Relaxed structures from a DFT study of these cases:
- bis(ethylcyclopentadienyl)ruthenium adsorbed on a full inhibitor layer of methoxytrimethylsilane (bound by SiMe3(OMe) → SiC4H11O* + ½ H2; 2.5 per nm²) on bare Ru(0001)
- the reaction Ru(EtCp)2 → C14H17Ru* + H* (by C-H scission; Ru(EtCp)2 = bis(ethylcyclopentadienyl)ruthenium) at a full inhibitor layer of methoxytrimethylsilane (bound by SiMe3(OMe) → SiC4H11O* + ½ H2; 2.5 per nm²) on bare Ru(0001)
- bis(ethylcyclopentadienyl)ruthenium adsorbed on a full inhibitor layer of methoxytrimethylsilane (bound by SiMe3(OMe) → SiC4H11O* + ½ H2; 2.5 per nm²), less one molecule per cell, on bare Ru(0001)
- the reaction Ru(EtCp)2 → C14H17Ru* + H* (by C-H scission; Ru(EtCp)2 = bis(ethylcyclopentadienyl)ruthenium) at a full inhibitor layer of methoxytrimethylsilane (bound by SiMe3(OMe) → SiC4H11O* + ½ H2; 2.5 per nm²), less one molecule per cell, on bare Ru(0001)

They can include metastable forms and reference structures, such as a clean host or a free molecule. Learned potentials proposed many of the starting structures, and made any amorphous part.

A slab (C30H62O4Ru101Si4), relaxed in r2SCAN+rVV10 with the first 50 atoms held:
201
Lattice="13.485 0 0 -6.7425 11.6784 0 0 0 30" pbc="T T F"
Ru 0 1.557 6
Ru 2.697 1.557 6
Ru 5.394 1.557 6
Ru 8.091 1.557 6
Ru 10.788 1.557 6
Ru -1.349 3.893 6
Ru 1.348 3.893 6
Ru 4.045 3.893 6
Ru 6.742 3.893 6
Ru 9.439 3.893 6
Ru -2.697 6.229 6
Ru 0 6.229 6
Ru 2.697 6.229 6
Ru 5.394 6.229 6
Ru 8.091 6.229 6
Ru -4.046 8.564 6
Ru -1.349 8.564 6
Ru 1.348 8.564 6
Ru 4.045 8.564 6
Ru 6.742 8.564 6
Ru -5.394 10.9 6
Ru -2.697 10.9 6
Ru 0 10.9 6
Ru 2.697 10.9 6
Ru 5.394 10.9 6
Ru 1.348 0.779 8.126
Ru 4.045 0.779 8.126
Ru 6.742 0.779 8.126
Ru 9.439 0.779 8.126
Ru 12.136 0.779 8.126
Ru 0 3.114 8.126
Ru 2.697 3.114 8.126
Ru 5.394 3.114 8.126
Ru 8.091 3.114 8.126
Ru 10.788 3.114 8.126
Ru -1.349 5.45 8.126
Ru 1.348 5.45 8.126
Ru 4.045 5.45 8.126
Ru 6.742 5.45 8.126
Ru 9.439 5.45 8.126
Ru -2.697 7.786 8.126
Ru 0 7.786 8.126
Ru 2.697 7.786 8.126
Ru 5.394 7.786 8.126
Ru 8.091 7.786 8.126
Ru -4.046 10.121 8.126
Ru -1.349 10.121 8.126
Ru 1.348 10.121 8.126
Ru 4.045 10.121 8.126
Ru 6.742 10.121 8.126
Ru 0.011 1.544 10.249
Ru 8.071 1.547 10.206
Ru 5.401 1.563 10.229
Ru -1.352 3.898 10.247
Ru 4.05 3.894 10.245
Ru 6.752 3.879 10.236
Ru -2.697 6.232 10.231
Ru -0.012 6.227 10.242
Ru 2.69 6.245 10.213
Ru 5.391 6.235 10.244
Ru 8.108 6.223 10.227
Ru 1.34 8.548 10.24
Ru 6.747 8.551 10.248
Ru -5.381 10.908 10.236
Ru 0.015 10.91 10.233
Ru 2.705 1.554 10.262
Ru 10.787 1.551 10.267
Ru 1.358 3.894 10.251
Ru 9.452 3.89 10.254
Ru -1.348 8.545 10.257
Ru -4.05 8.557 10.251
Ru 4.048 8.57 10.272
Ru -2.694 10.899 10.263
Ru 2.712 10.919 10.279
Ru 5.387 10.902 10.264
Ru 4.073 0.75 12.332
Ru 1.373 0.789 12.279
Ru 6.731 0.775 12.331
Ru 12.185 0.785 12.335
Ru 0.019 3.121 12.286
Ru 2.687 3.089 12.302
Ru 8.118 3.107 12.33
Ru 10.764 3.16 12.298
Ru 1.37 5.445 12.297
Ru 6.753 5.437 12.281
Ru 9.46 5.448 12.287
Ru 4.105 5.46 12.313
Ru -2.7 7.759 12.302
Ru 2.729 7.764 12.277
Ru 8.112 7.819 12.331
Ru -4.02 10.092 12.293
Ru -1.345 10.135 12.271
Ru 1.366 10.07 12.312
Ru 4.051 10.111 12.308
Ru 6.776 10.11 12.29
Ru -1.297 5.394 12.414
Ru 5.379 7.8 12.351
Ru 0.043 7.871 12.403
Ru 9.494 0.771 12.513
Ru 5.34 3.158 12.509
H -1.339 7.019 13.338
C 8.004 1.463 13.746
C 5.336 4.761 13.817
C -0.056 4.671 14.024
H 8.105 2.619 14.077
H 6.432 5.083 14.082
C 7.935 9.048 14.105
H 0.085 3.541 14.191
H 1.021 5.085 14.151
C 0.611 8.855 14.246
H 1.253 9.812 14.213
H 7.204 9.935 14.173
O 4.376 0.752 14.529
O 12.107 1.042 14.525
H -4.604 9.468 14.502
Si 4.653 2.453 14.641
H 2.135 2.84 14.629
Si 10.42 0.702 14.69
H 7.72 1.065 14.726
O 5.559 7.79 14.678
H -1.246 9.9 14.679
H 4.873 4.915 14.793
H 3.618 7.21 14.833
H 1.294 8.165 14.755
H 4.104 9.945 14.955
H 2.452 0.266 15.145
H 8.266 5.823 15.083
C -0.552 9.207 15.188
H 0.51 1.253 15.265
C 2.986 3.068 15.29
H -3.047 10.678 15.327
H 6.611 11.274 15.333
C 3.497 0.07 15.41
H -2.557 6.745 15.437
Si 7.076 8.005 15.389
H -1.112 8.299 15.402
C 13.103 0.651 15.452
H 2.998 4.142 15.451
H 10.406 5.074 15.451
C 4.456 7.419 15.501
H 2.212 5.923 15.628
C 3.635 10.722 15.572
H 9.903 2.958 15.711
Si -0.659 5.161 15.757
H 2.608 10.411 15.777
C -2.391 5.78 15.92
C 7.826 6.387 15.906
H 6.213 0.299 16.024
C 9.913 1.918 16.044
H 6.812 2.609 16.001
H 4.683 6.517 16.081
C 5.741 2.714 16.172
H 4.191 8.228 16.183
H 2.767 2.588 16.252
O 0.316 6.379 16.324
H 3.703 0.374 16.437
H 8.921 1.672 16.429
H 7.063 5.762 16.384
H 12.761 0.824 16.477
H 5.569 3.731 16.535
C -0.081 9.855 16.454
H 4.159 10.767 16.534
H -1.162 2.925 16.631
C 1.688 6.148 16.562
H 8.6 6.57 16.655
C -0.087 11.261 16.696
H 10.601 1.83 16.891
H 0.553 3.267 16.857
C -0.448 3.701 16.898
H 6.182 9.826 16.885
H 5.452 2.037 16.983
H -2.646 5.856 16.982
H 2.13 7.054 16.981
C 6.765 8.912 17.001
H 1.848 5.321 17.264
H -3.966 10.345 17.434
H 7.711 9.168 17.482
C 0.584 9.243 17.568
H 0.695 8.183 17.713
H 6.229 8.262 17.699
H -0.653 4.005 17.928
C 0.57 11.526 17.934
H 3.504 1.389 18.207
H -2.984 7.983 18.264
C -3.355 10.192 18.31
Ru -1.166 10.258 18.335
H 7.462 0.819 18.383
C 0.996 10.272 18.472
C -2.848 8.935 18.756
H 1.257 0.611 18.998
C 3.387 0.971 19.211
C -2.94 11.212 19.226
H 1.519 10.126 19.405
H 1.649 2.206 19.649
C 1.936 1.153 19.661
H 4.058 1.542 19.858
C -2.11 9.166 19.957
C -2.17 10.565 20.245
H -1.59 8.418 20.537
H 1.789 0.767 20.671
H -1.707 11.061 21.085

A slab (C16H44O4Ru100Si4), relaxed in r2SCAN+rVV10 with the first 50 atoms held:
168
Lattice="13.485 0 0 -6.7425 11.6784 0 0 0 25" pbc="T T F"
Ru 0 1.557 6
Ru 2.697 1.557 6
Ru 5.394 1.557 6
Ru 8.091 1.557 6
Ru 10.788 1.557 6
Ru -1.349 3.893 6
Ru 1.348 3.893 6
Ru 4.045 3.893 6
Ru 6.742 3.893 6
Ru 9.439 3.893 6
Ru -2.697 6.229 6
Ru 0 6.229 6
Ru 2.697 6.229 6
Ru 5.394 6.229 6
Ru 8.091 6.229 6
Ru -4.046 8.564 6
Ru -1.349 8.564 6
Ru 1.348 8.564 6
Ru 4.045 8.564 6
Ru 6.742 8.564 6
Ru -5.394 10.9 6
Ru -2.697 10.9 6
Ru 0 10.9 6
Ru 2.697 10.9 6
Ru 5.394 10.9 6
Ru 1.348 0.779 8.126
Ru 4.045 0.779 8.126
Ru 6.742 0.779 8.126
Ru 9.439 0.779 8.126
Ru 12.136 0.779 8.126
Ru 0 3.114 8.126
Ru 2.697 3.114 8.126
Ru 5.394 3.114 8.126
Ru 8.091 3.114 8.126
Ru 10.788 3.114 8.126
Ru -1.349 5.45 8.126
Ru 1.348 5.45 8.126
Ru 4.045 5.45 8.126
Ru 6.742 5.45 8.126
Ru 9.439 5.45 8.126
Ru -2.697 7.786 8.126
Ru 0 7.786 8.126
Ru 2.697 7.786 8.126
Ru 5.394 7.786 8.126
Ru 8.091 7.786 8.126
Ru -4.046 10.121 8.126
Ru -1.349 10.121 8.126
Ru 1.348 10.121 8.126
Ru 4.045 10.121 8.126
Ru 6.742 10.121 8.126
Ru 8.069 1.547 10.209
Ru 5.399 1.559 10.242
Ru 4.049 3.894 10.246
Ru 6.747 3.878 10.238
Ru -2.699 6.227 10.229
Ru -0.009 6.236 10.247
Ru 2.695 6.242 10.209
Ru 5.387 6.235 10.248
Ru 8.108 6.226 10.232
Ru 6.746 8.551 10.247
Ru -5.384 10.912 10.229
Ru 0.013 10.905 10.231
Ru 5.387 10.906 10.243
Ru 0.006 1.553 10.261
Ru 2.708 1.552 10.267
Ru 10.786 1.553 10.271
Ru -1.35 3.902 10.259
Ru 1.352 3.892 10.257
Ru 9.447 3.891 10.256
Ru -4.048 8.551 10.266
Ru -1.348 8.561 10.263
Ru 1.35 8.557 10.255
Ru 4.044 8.566 10.268
Ru -2.69 10.894 10.261
Ru 2.707 10.913 10.263
Ru 4.069 0.733 12.346
Ru 1.371 0.795 12.283
Ru 12.186 0.76 12.339
Ru 0.006 3.109 12.292
Ru 2.675 3.082 12.306
Ru 8.108 3.112 12.318
Ru 10.787 3.158 12.313
Ru 1.362 5.442 12.284
Ru 6.751 5.435 12.29
Ru 4.101 5.452 12.321
Ru 9.462 5.457 12.288
Ru -2.685 7.759 12.294
Ru 0.003 7.83 12.35
Ru 2.711 7.803 12.284
Ru 5.364 7.803 12.345
Ru 8.101 7.822 12.343
Ru -4.02 10.092 12.298
Ru -1.323 10.124 12.277
Ru 1.378 10.099 12.291
Ru 4.023 10.108 12.296
Ru 6.774 10.114 12.274
Ru 6.74 0.759 12.359
Ru -1.296 5.435 12.35
Ru 9.486 0.762 12.508
Ru 5.325 3.158 12.528
C 8.023 1.489 13.761
C 5.334 4.764 13.836
H 8.085 2.672 14.047
C -0.051 5 14.078
H 6.439 5.099 14.082
C 7.878 9.109 14.085
H 1.097 5.175 14.155
H 7.176 10.027 14.154
O 12.136 0.555 14.54
H -0.147 3.984 14.514
H -4.657 9.505 14.499
O 4.378 0.722 14.552
Si 10.453 0.944 14.65
O 0.09 7.71 14.617
O 5.487 7.781 14.639
Si 4.668 2.415 14.669
H 2.172 2.896 14.696
H 7.773 1.148 14.771
H 10.827 3.453 14.828
H 4.906 4.905 14.834
H 3.585 7.043 14.819
H 1.032 9.501 14.947
H -2.871 6.852 15.031
H 0.604 0.539 15.118
H -0.723 9.522 15.22
H 8.22 5.972 15.252
Si -0.481 6.295 15.342
H -2.825 10.564 15.31
C -0.337 1.011 15.417
H -0.208 2.096 15.353
C 3.025 3.059 15.375
Si 6.968 8.125 15.376
C 0.19 8.931 15.35
H 2.628 0.098 15.482
C 10.479 2.644 15.49
C 4.343 7.514 15.453
C -3.033 11.617 15.523
H 3.059 4.126 15.604
H 3.243 10.394 15.609
H 9.478 2.93 15.825
H 6.77 3.139 15.862
C -2.249 6.511 15.864
H 3.945 8.443 15.868
C 7.753 6.572 16.036
C 3.136 11.415 15.982
C 5.884 2.558 16.123
H -2.671 5.567 16.22
H 2.79 2.526 16.305
H 4.603 6.832 16.271
H 2.088 11.562 16.254
H 12.908 0.731 16.448
H 11.133 2.633 16.369
H 0.363 8.726 16.411
H 4.078 0.189 16.524
H 6.218 1.569 16.452
H 6.997 5.957 16.536
H 5.896 10.047 16.507
H 1.633 6.08 16.628
H -2.316 7.238 16.681
H 8.514 6.821 16.78
C 6.555 9.236 16.828
C 0.569 6.015 16.871
H 3.734 11.519 16.894
H 5.407 3.046 16.979
H 7.467 9.685 17.233
H 0.385 5.009 17.259
H 6.062 8.7 17.644
H 0.359 6.718 17.68

A slab (C26H51O3Ru101Si3), relaxed in r2SCAN+rVV10 with the first 50 atoms held:
184
Lattice="13.485 0 0 -6.7425 11.6784 0 0 0 27.5" pbc="T T F"
Ru 0 1.557 6
Ru 2.697 1.557 6
Ru 5.394 1.557 6
Ru 8.091 1.557 6
Ru 10.788 1.557 6
Ru -1.349 3.893 6
Ru 1.348 3.893 6
Ru 4.045 3.893 6
Ru 6.742 3.893 6
Ru 9.439 3.893 6
Ru -2.697 6.229 6
Ru 0 6.229 6
Ru 2.697 6.229 6
Ru 5.394 6.229 6
Ru 8.091 6.229 6
Ru -4.046 8.564 6
Ru -1.349 8.564 6
Ru 1.348 8.564 6
Ru 4.045 8.564 6
Ru 6.742 8.564 6
Ru -5.394 10.9 6
Ru -2.697 10.9 6
Ru 0 10.9 6
Ru 2.697 10.9 6
Ru 5.394 10.9 6
Ru 1.348 0.779 8.126
Ru 4.045 0.779 8.126
Ru 6.742 0.779 8.126
Ru 9.439 0.779 8.126
Ru 12.136 0.779 8.126
Ru 0 3.114 8.126
Ru 2.697 3.114 8.126
Ru 5.394 3.114 8.126
Ru 8.091 3.114 8.126
Ru 10.788 3.114 8.126
Ru -1.349 5.45 8.126
Ru 1.348 5.45 8.126
Ru 4.045 5.45 8.126
Ru 6.742 5.45 8.126
Ru 9.439 5.45 8.126
Ru -2.697 7.786 8.126
Ru 0 7.786 8.126
Ru 2.697 7.786 8.126
Ru 5.394 7.786 8.126
Ru 8.091 7.786 8.126
Ru -4.046 10.121 8.126
Ru -1.349 10.121 8.126
Ru 1.348 10.121 8.126
Ru 4.045 10.121 8.126
Ru 6.742 10.121 8.126
Ru 8.07 1.545 10.211
Ru 5.393 1.56 10.238
Ru -1.341 3.885 10.24
Ru 4.041 3.889 10.235
Ru 6.743 3.896 10.245
Ru -2.697 6.229 10.249
Ru 8.105 6.229 10.188
Ru -1.348 8.566 10.246
Ru 1.359 8.553 10.244
Ru -5.386 10.912 10.226
Ru 0.009 10.913 10.238
Ru 5.381 10.903 10.241
Ru 10.779 1.549 10.265
Ru 0.002 1.556 10.253
Ru 2.708 1.567 10.27
Ru 1.345 3.91 10.283
Ru 9.442 3.892 10.254
Ru -0.01 6.229 10.254
Ru 2.667 6.229 10.27
Ru 5.404 6.238 10.256
Ru 6.745 8.544 10.25
Ru -4.052 8.56 10.259
Ru 4.047 8.561 10.269
Ru -2.7 10.902 10.261
Ru 2.706 10.914 10.254
Ru 1.367 0.814 12.276
Ru 4.058 0.758 12.35
Ru 12.186 0.767 12.326
Ru 0.011 3.089 12.289
Ru 2.654 3.089 12.309
Ru 8.102 3.121 12.318
Ru 10.809 3.163 12.311
Ru -1.448 5.386 12.306
Ru 6.703 5.431 12.329
Ru 4.056 5.468 12.299
Ru 9.404 5.452 12.269
Ru -2.668 7.77 12.33
Ru 2.695 7.825 12.294
Ru 8.075 7.805 12.33
Ru 0.011 7.913 12.333
Ru -4.053 10.113 12.291
Ru -1.305 10.136 12.282
Ru 1.358 10.087 12.292
Ru 4.015 10.116 12.291
Ru 6.769 10.113 12.265
Ru 6.743 0.773 12.357
Ru 5.373 7.811 12.356
Ru 9.492 0.761 12.506
Ru 5.348 3.158 12.515
Ru 1.294 5.458 12.496
C 8.047 1.488 13.752
C 5.498 4.762 13.835
H 8.1 2.67 14.044
C 7.908 9.118 14.04
H 1.974 4.92 14.089
H 4.475 5.307 14.094
H 7.117 9.961 14.143
Ru -0.503 6.53 14.34
H -3.202 8.219 14.298
H -4.665 9.62 14.431
O 12.134 0.588 14.514
O 4.376 0.682 14.559
Si 10.485 1.083 14.636
H -1.245 10.109 14.65
Si 4.862 2.344 14.683
H 11.134 3.562 14.653
H 3.681 8.934 14.733
H 7.818 1.135 14.76
H 5.915 4.762 14.846
O 5.497 7.97 14.802
H 2.45 2.928 14.923
C 1.312 5.528 14.862
H 10.16 5.585 14.885
C -2.453 7.643 14.857
H 7.927 5.723 15.016
H 1.122 9.431 15.035
H 0.243 1.791 15.056
H 2.421 0.568 15.24
H 2.755 7.224 15.171
H 5.03 9.979 15.179
C 10.634 2.842 15.321
C -2.592 6.279 15.265
C 4.61 8.978 15.309
H -3.372 10.744 15.293
H 0.397 0.065 15.429
C 3.406 0.144 15.445
C -0.299 0.906 15.406
Si 7.094 8.065 15.365
C 3.362 3.076 15.513
H 9.657 3.258 15.582
H 0.169 3.744 15.636
C 2.19 6.425 15.625
C -1.358 8.212 15.596
C -0.946 9.637 15.603
H 3.481 4.147 15.679
C 0.527 9.883 15.837
H 0.719 10.954 15.842
H 7.049 2.921 15.882
C 0.823 4.57 15.873
C 7.723 6.389 15.855
H 2.922 10.787 16.002
C 6.133 2.37 16.102
C 9.936 0.146 16.182
H 11.236 2.808 16.238
C -1.653 6.018 16.279
H 12.799 1.079 16.415
H 6.413 1.353 16.393
H 8.634 6.512 16.447
H 4.398 8.802 16.368
H -1.524 10.155 16.378
H 3.688 0.348 16.483
H 3.18 2.624 16.493
H 6.977 5.923 16.506
C -0.87 7.193 16.461
H 9.088 0.64 16.663
H -1.526 5.082 16.793
H 0.869 9.474 16.792
H 10.762 0.162 16.901
C 2.172 6.072 16.948
H 6.703 10.044 16.899
H 5.669 2.842 16.972
C 7.111 9.035 16.975
C 1.308 4.925 17.096
H 4.871 6.476 17.083
H -0.03 7.289 17.131
H 8.153 9.124 17.3
H 6.57 8.509 17.766
H 1.081 4.444 18.04
C 4.411 6.23 18.042
H 2.933 7.797 17.954
C 2.956 6.706 18.054
H 4.463 5.145 18.16
H 4.996 6.69 18.842
H 2.498 6.471 19.019

A slab (C26H51O3Ru101Si3), relaxed in r2SCAN+rVV10 with the first 50 atoms held:
184
Lattice="13.485 0 0 -6.7425 11.6784 0 0 0 27.5" pbc="T T F"
Ru 0 1.557 6
Ru 2.697 1.557 6
Ru 5.394 1.557 6
Ru 8.091 1.557 6
Ru 10.788 1.557 6
Ru -1.349 3.893 6
Ru 1.348 3.893 6
Ru 4.045 3.893 6
Ru 6.742 3.893 6
Ru 9.439 3.893 6
Ru -2.697 6.229 6
Ru 0 6.229 6
Ru 2.697 6.229 6
Ru 5.394 6.229 6
Ru 8.091 6.229 6
Ru -4.046 8.564 6
Ru -1.349 8.564 6
Ru 1.348 8.564 6
Ru 4.045 8.564 6
Ru 6.742 8.564 6
Ru -5.394 10.9 6
Ru -2.697 10.9 6
Ru 0 10.9 6
Ru 2.697 10.9 6
Ru 5.394 10.9 6
Ru 1.348 0.779 8.126
Ru 4.045 0.779 8.126
Ru 6.742 0.779 8.126
Ru 9.439 0.779 8.126
Ru 12.136 0.779 8.126
Ru 0 3.114 8.126
Ru 2.697 3.114 8.126
Ru 5.394 3.114 8.126
Ru 8.091 3.114 8.126
Ru 10.788 3.114 8.126
Ru -1.349 5.45 8.126
Ru 1.348 5.45 8.126
Ru 4.045 5.45 8.126
Ru 6.742 5.45 8.126
Ru 9.439 5.45 8.126
Ru -2.697 7.786 8.126
Ru 0 7.786 8.126
Ru 2.697 7.786 8.126
Ru 5.394 7.786 8.126
Ru 8.091 7.786 8.126
Ru -4.046 10.121 8.126
Ru -1.349 10.121 8.126
Ru 1.348 10.121 8.126
Ru 4.045 10.121 8.126
Ru 6.742 10.121 8.126
Ru 8.069 1.547 10.208
Ru 5.39 1.561 10.235
Ru -1.342 3.889 10.245
Ru 4.038 3.888 10.235
Ru 6.742 3.897 10.246
Ru 8.103 6.229 10.191
Ru -1.346 8.567 10.244
Ru 1.36 8.556 10.241
Ru -5.387 10.912 10.226
Ru 0.01 10.913 10.232
Ru 5.383 10.904 10.242
Ru 0 1.555 10.257
Ru 2.706 1.564 10.271
Ru 10.781 1.551 10.264
Ru 1.344 3.91 10.284
Ru 9.443 3.894 10.253
Ru -2.696 6.232 10.255
Ru -0.008 6.226 10.254
Ru 2.667 6.23 10.268
Ru 5.405 6.238 10.256
Ru 6.746 8.544 10.253
Ru -4.052 8.558 10.262
Ru 4.048 8.56 10.269
Ru -2.702 10.901 10.255
Ru 2.707 10.915 10.252
Ru 4.058 0.749 12.346
Ru 1.363 0.812 12.28
Ru 6.743 0.774 12.346
Ru 12.177 0.769 12.336
Ru 0.004 3.085 12.295
Ru 2.654 3.082 12.311
Ru 8.102 3.123 12.318
Ru 10.807 3.164 12.308
Ru -1.454 5.387 12.322
Ru 6.698 5.429 12.333
Ru 4.054 5.466 12.297
Ru 9.406 5.452 12.274
Ru -2.659 7.778 12.322
Ru 2.691 7.825 12.293
Ru 8.083 7.804 12.337
Ru 0.015 7.915 12.326
Ru -4.051 10.111 12.293
Ru -1.305 10.136 12.27
Ru 1.357 10.087 12.287
Ru 4.013 10.117 12.288
Ru 6.771 10.114 12.267
Ru 5.374 7.811 12.357
Ru 9.484 0.767 12.491
Ru 5.344 3.156 12.51
Ru 1.296 5.457 12.502
C 8.041 1.485 13.748
C 5.482 4.755 13.833
H 8.103 2.658 14.049
C 7.921 9.113 14.049
H 1.956 4.835 14.073
H 4.455 5.293 14.092
H 7.135 9.962 14.143
Ru -0.455 6.526 14.346
H -2.892 8.507 14.358
O 12.072 0.535 14.534
O 4.486 0.621 14.544
H -4.654 9.606 14.456
Si 10.423 1.037 14.646
H 7.786 1.113 14.745
Si 4.869 2.31 14.668
H 3.629 8.854 14.729
H 11.111 3.489 14.81
H 5.895 4.757 14.845
O 5.485 7.965 14.767
H 2.418 2.758 14.901
C 1.335 5.469 14.864
H -3.355 5.897 14.91
C -2.252 7.841 14.944
H 7.905 5.709 15.045
H -0.858 10.27 14.994
H 4.955 9.967 15.08
H 0.034 1.859 15.209
H 2.896 7.058 15.2
H 0.433 0.14 15.313
H 2.587 0.284 15.318
C -2.544 6.488 15.304
C 4.576 8.958 15.266
C -0.372 0.87 15.435
C 10.574 2.756 15.431
Si 7.075 8.062 15.355
H 0.638 9.475 15.393
H -3.02 10.59 15.368
C 3.325 2.948 15.489
C -3.115 11.671 15.487
H 0.094 3.742 15.611
C 2.279 6.29 15.64
H 9.594 3.18 15.662
H 3.399 4.021 15.659
C -1.07 8.247 15.663
C -0.402 9.584 15.717
H 2.535 10.743 15.735
H 7.04 2.99 15.836
C 0.805 4.515 15.86
C 7.682 6.386 15.871
C 6.134 2.436 16.086
C 2.994 11.673 16.073
C -1.615 6.076 16.282
H 4.407 8.819 16.337
H 6.433 1.443 16.431
H 11.127 2.666 16.375
H 3.925 0.265 16.503
H 12.749 0.84 16.467
H 3.169 2.487 16.47
H 6.908 5.935 16.501
H 8.573 6.504 16.494
C -0.701 7.146 16.485
H 8.983 0.564 16.623
H -1.59 5.111 16.759
H 3.789 11.426 16.785
H 5.66 2.944 16.931
C 2.264 5.899 16.95
H 6.648 10.046 16.864
C 7.053 9.038 16.96
C 1.326 4.805 17.084
H 0.159 7.123 17.134
C -0.437 10.169 17.129
H 0.02 11.159 17.15
H 8.086 9.13 17.312
H 4.89 5.332 17.546
H -1.459 10.251 17.503
H 6.493 8.518 17.743
H 3.507 7.412 17.78
H 0.12 9.535 17.823
H 1.084 4.309 18.017
C 3.101 6.437 18.064
C 4.249 5.487 18.417
H 3.867 4.51 18.72
H 2.483 6.601 18.955
H 4.861 5.882 19.231

A slab (C26H51O3Ru101Si3), relaxed in r2SCAN+rVV10 with the first 50 atoms held:
184
Lattice="13.485 0 0 -6.7425 11.6784 0 0 0 27.5" pbc="T T F"
Ru 0 1.557 6
Ru 2.697 1.557 6
Ru 5.394 1.557 6
Ru 8.091 1.557 6
Ru 10.788 1.557 6
Ru -1.349 3.893 6
Ru 1.348 3.893 6
Ru 4.045 3.893 6
Ru 6.742 3.893 6
Ru 9.439 3.893 6
Ru -2.697 6.229 6
Ru 0 6.229 6
Ru 2.697 6.229 6
Ru 5.394 6.229 6
Ru 8.091 6.229 6
Ru -4.046 8.564 6
Ru -1.349 8.564 6
Ru 1.348 8.564 6
Ru 4.045 8.564 6
Ru 6.742 8.564 6
Ru -5.394 10.9 6
Ru -2.697 10.9 6
Ru 0 10.9 6
Ru 2.697 10.9 6
Ru 5.394 10.9 6
Ru 1.348 0.779 8.126
Ru 4.045 0.779 8.126
Ru 6.742 0.779 8.126
Ru 9.439 0.779 8.126
Ru 12.136 0.779 8.126
Ru 0 3.114 8.126
Ru 2.697 3.114 8.126
Ru 5.394 3.114 8.126
Ru 8.091 3.114 8.126
Ru 10.788 3.114 8.126
Ru -1.349 5.45 8.126
Ru 1.348 5.45 8.126
Ru 4.045 5.45 8.126
Ru 6.742 5.45 8.126
Ru 9.439 5.45 8.126
Ru -2.697 7.786 8.126
Ru 0 7.786 8.126
Ru 2.697 7.786 8.126
Ru 5.394 7.786 8.126
Ru 8.091 7.786 8.126
Ru -4.046 10.121 8.126
Ru -1.349 10.121 8.126
Ru 1.348 10.121 8.126
Ru 4.045 10.121 8.126
Ru 6.742 10.121 8.126
Ru 8.069 1.544 10.212
Ru 5.396 1.561 10.236
Ru 4.045 3.886 10.231
Ru 6.741 3.893 10.242
Ru 9.448 3.885 10.246
Ru -2.7 6.231 10.247
Ru -0.013 6.235 10.243
Ru 8.113 6.224 10.194
Ru -4.057 8.561 10.241
Ru -1.352 8.562 10.247
Ru 6.734 8.55 10.238
Ru -5.384 10.91 10.227
Ru 0.018 10.916 10.244
Ru 5.386 10.905 10.242
Ru 10.782 1.548 10.272
Ru 0.003 1.556 10.253
Ru 2.713 1.561 10.267
Ru -1.341 3.897 10.253
Ru 1.352 3.898 10.268
Ru 2.682 6.235 10.254
Ru 5.41 6.239 10.254
Ru 1.351 8.552 10.255
Ru 4.048 8.563 10.265
Ru -2.699 10.896 10.267
Ru 2.706 10.912 10.261
Ru 1.368 0.816 12.278
Ru 4.067 0.757 12.349
Ru 12.195 0.763 12.326
Ru 0.023 3.094 12.281
Ru 2.674 3.062 12.299
Ru 8.103 3.128 12.313
Ru 10.812 3.165 12.318
Ru -1.348 5.449 12.312
Ru 6.703 5.417 12.325
Ru 9.4 5.413 12.277
Ru 4.071 5.471 12.295
Ru 0.003 7.804 12.316
Ru 2.706 7.822 12.287
Ru 8.043 7.824 12.345
Ru -4.048 10.114 12.293
Ru -1.305 10.131 12.277
Ru 1.37 10.09 12.293
Ru 4.025 10.113 12.292
Ru 6.773 10.114 12.27
Ru 6.75 0.779 12.353
Ru 1.298 5.472 12.413
Ru -2.652 7.816 12.4
Ru 5.368 7.81 12.354
Ru 9.501 0.76 12.505
Ru 5.338 3.153 12.546
H 9.38 7.009 13.223
C 8.054 1.499 13.745
C 5.502 4.764 13.848
H 2.185 4.794 13.858
H 8.118 2.681 14.037
H 4.488 5.315 14.103
C 7.891 9.122 14.061
H 7.164 10.01 14.171
C -2.16 7.606 14.398
H -4.622 9.525 14.418
H -1.121 10.22 14.366
O 12.153 0.599 14.522
H 11.123 3.611 14.496
O 4.364 0.699 14.565
Si 10.509 1.11 14.623
C 1.464 5.315 14.644
Si 4.837 2.36 14.721
H -3.1 5.579 14.658
Ru -0.279 6.439 14.674
H 1.241 9.46 14.732
H 7.822 1.156 14.755
O 5.484 7.941 14.837
H 3.64 8.848 14.783
H 5.94 4.783 14.85
H 0.424 1.58 14.968
H 7.947 5.732 14.99
C -2.435 6.338 15.043
H 2.422 2.88 15.14
H 2.414 0.494 15.243
C 10.666 2.904 15.218
H 0.124 3.621 15.194
H 2.662 7.114 15.153
H 4.968 9.947 15.153
C -1.286 8.303 15.323
C 4.581 8.939 15.332
C -0.822 9.713 15.307
H -3.325 10.706 15.251
C 3.415 0.102 15.435
C -0.279 0.878 15.427
Si 7.086 8.061 15.378
H 9.701 3.322 15.513
C 0.609 4.535 15.506
C 1.945 6.377 15.483
C 0.655 9.922 15.54
H 0.883 10.984 15.574
H -6.488 11.628 15.648
C 3.367 3.052 15.657
H 3.46 4.125 15.827
C 7.782 6.401 15.835
H 7.067 2.909 15.858
C 6.151 2.37 16.105
H 11.33 2.938 16.091
H -1.379 10.253 16.081
H 3.024 10.861 16.098
C 9.968 0.245 16.217
C -1.797 6.279 16.315
H 8.735 6.56 16.347
H -0.662 1.298 16.362
H 6.426 1.348 16.386
H 4.402 8.799 16.403
H 3.69 0.287 16.48
H 7.102 5.924 16.549
C -1.083 7.477 16.483
H 0.983 9.469 16.481
H 3.296 2.581 16.643
H 9.08 0.712 16.651
H 10.777 0.354 16.949
C 0.925 4.888 16.877
C 1.727 5.999 16.869
H 5.721 2.846 16.991
H -1.819 5.445 17
C 7.09 8.995 17.011
H 6.616 9.977 16.977
H 4.363 6.619 17.156
H -0.455 7.724 17.327
H 8.132 9.139 17.315
H 0.547 4.381 17.756
H 6.601 8.414 17.798
H 2.236 7.782 17.916
C 2.365 6.697 18.02
C 3.866 6.381 18.1
H 4.019 5.317 18.29
H 4.35 6.949 18.898
H 1.878 6.405 18.955
